Relaxed surfaces of Mg2TiB6 (Pbam)

Miller indices refer to the conventional cell with roughly a = 8.8 Å, b = 11.1 Å, c = 3.4 Å. A slab's termination, or an adsorbate's site, needn't be the most stable one. Unless it was free, the lattice is the bulk crystal's, which may come from another functional.

A (101) slab (96 B, 32 Mg and 16 Ti atoms), relaxed in r2SCAN with the first 53 atoms held:
144
Lattice="9.6562 0 0 0 11.1802 0 0 0 27.4533" pbc="T T F"
Ti 0.542 7.596 11.415
B 5.495 7.6 11.462
B 5.781 5.885 11.572
Mg 1.293 1.415 11.702
B 6.14 10.472 11.709
B 6.397 2.357 11.807
B 6.759 8.823 11.946
B 7.016 0.708 12.044
Mg 2.207 9.765 12.051
B 7.375 5.295 12.181
Ti 2.957 3.584 12.338
B 7.661 3.58 12.291
Mg 3.25 6.587 12.45
B 8.287 8.266 12.53
B 8.753 0.861 12.708
B 8.615 6.451 12.655
B 9.081 2.676 12.834
Mg 4.462 0.997 12.913
Ti 4.754 9.174 13.025
B 0.051 9.17 13.073
B 0.337 10.885 13.182
Mg 5.505 4.175 13.312
B 0.696 6.299 13.319
B 0.953 3.233 13.418
B 1.315 7.947 13.556
B 1.572 4.882 13.655
Mg 6.419 7.005 13.662
B 1.931 0.295 13.792
B 2.217 2.01 13.901
Ti 7.17 2.006 13.949
B 2.843 8.504 14.14
Mg 7.463 10.183 14.061
B 3.309 4.729 14.319
B 3.171 10.319 14.266
B 3.637 2.914 14.444
Mg 8.674 4.593 14.524
Ti 8.967 7.596 14.636
B 4.263 7.6 14.683
B 4.549 5.885 14.793
Mg 0.062 1.415 14.923
B 4.908 10.472 14.93
B 5.165 2.357 15.028
B 5.528 8.823 15.167
B 5.785 0.708 15.265
Mg 0.975 9.765 15.272
B 6.144 5.295 15.402
B 6.43 3.58 15.511
Ti 1.726 3.584 15.559
Mg 2.019 6.587 15.671
B 7.056 8.266 15.751
B 7.522 0.861 15.929
B 7.384 6.451 15.876
B 7.85 2.676 16.054
B 5.095 0.477 7.478
Ti 9.415 2.129 7.575
B 6.793 9.027 7.638
B 4.746 1.97 7.756
B 5.821 10.32 7.774
Mg 0.349 10.247 7.902
B 6.073 3.006 8.029
B 5.925 4.73 8.124
B 7.098 5.877 8.335
B 6.924 7.534 8.27
Ti 1.656 7.553 8.266
Mg 2.536 1.466 8.407
Mg 1.368 4.603 8.37
B 7.524 10.401 8.374
B 7.594 2.394 8.595
B 8.107 8.805 8.655
Mg 3.471 9.84 8.742
B 8.294 0.693 8.782
B 8.701 5.276 8.946
Ti 4.163 3.665 8.999
B 8.898 3.591 9.093
Mg 4.685 6.484 9.334
B 9.532 8.24 9.323
B 0.349 0.898 9.447
B 0.21 6.441 9.462
B 0.665 2.654 9.61
Mg 5.731 1.037 9.801
B 1.322 9.156 9.845
Ti 5.971 9.151 9.85
B 1.629 10.907 9.922
B 1.951 6.321 10.13
B 2.179 3.232 10.218
Mg 6.747 4.148 10.165
B 2.571 7.956 10.302
B 3.157 0.307 10.547
B 2.804 4.886 10.455
Mg 7.676 6.982 10.466
B 3.449 2.037 10.645
Ti 8.401 1.997 10.698
B 4.084 8.513 10.887
Mg 8.712 10.203 10.91
B 4.403 10.323 11.032
B 4.534 4.719 11.1
B 4.855 2.935 11.198
Mg 0.25 4.588 11.367
Mg 3.235 0.991 16.082
Ti 3.5 9.179 16.302
B 8.474 9.172 16.312
B 8.754 10.893 16.429
Mg 4.262 4.187 16.513
B 9.133 6.293 16.497
B 9.374 3.225 16.642
Mg 5.17 7.012 16.843
B 0.083 7.941 16.774
B 0.328 4.869 16.866
B 0.644 0.298 17.078
Ti 5.955 2.01 17.142
B 0.963 2.029 17.154
Mg 6.184 10.181 17.217
B 1.567 8.505 17.434
B 1.908 10.304 17.523
Mg 7.334 4.623 17.626
B 2.043 4.717 17.56
B 2.402 2.929 17.686
Ti 7.775 7.579 17.817
B 2.985 7.594 17.938
B 3.242 5.883 18.071
Mg 8.446 1.406 18.231
B 3.965 2.377 18.218
B 3.655 10.503 18.187
B 4.253 8.798 18.441
B 4.521 0.738 18.496
B 5.211 3.597 18.614
B 4.871 5.28 18.643
Mg 9.332 9.806 18.558
Ti 0.424 3.612 18.783
Mg 0.828 6.462 18.779
B 5.76 8.244 18.949
B 6.066 6.496 19.01
B 6.259 0.923 19.113
Mg 2.08 1.022 19.096
B 6.648 2.662 19.262
Ti 2.385 9.2 19.433
B 7.141 9.147 19.507
B 6.892 10.722 19.558
B 7.978 3.493 19.71
B 8.679 5.007 19.747
Mg 3.175 4.01 19.76
B 7.6 6.173 19.876
Mg 4.049 6.973 20.132
B 6.868 7.594 20.069
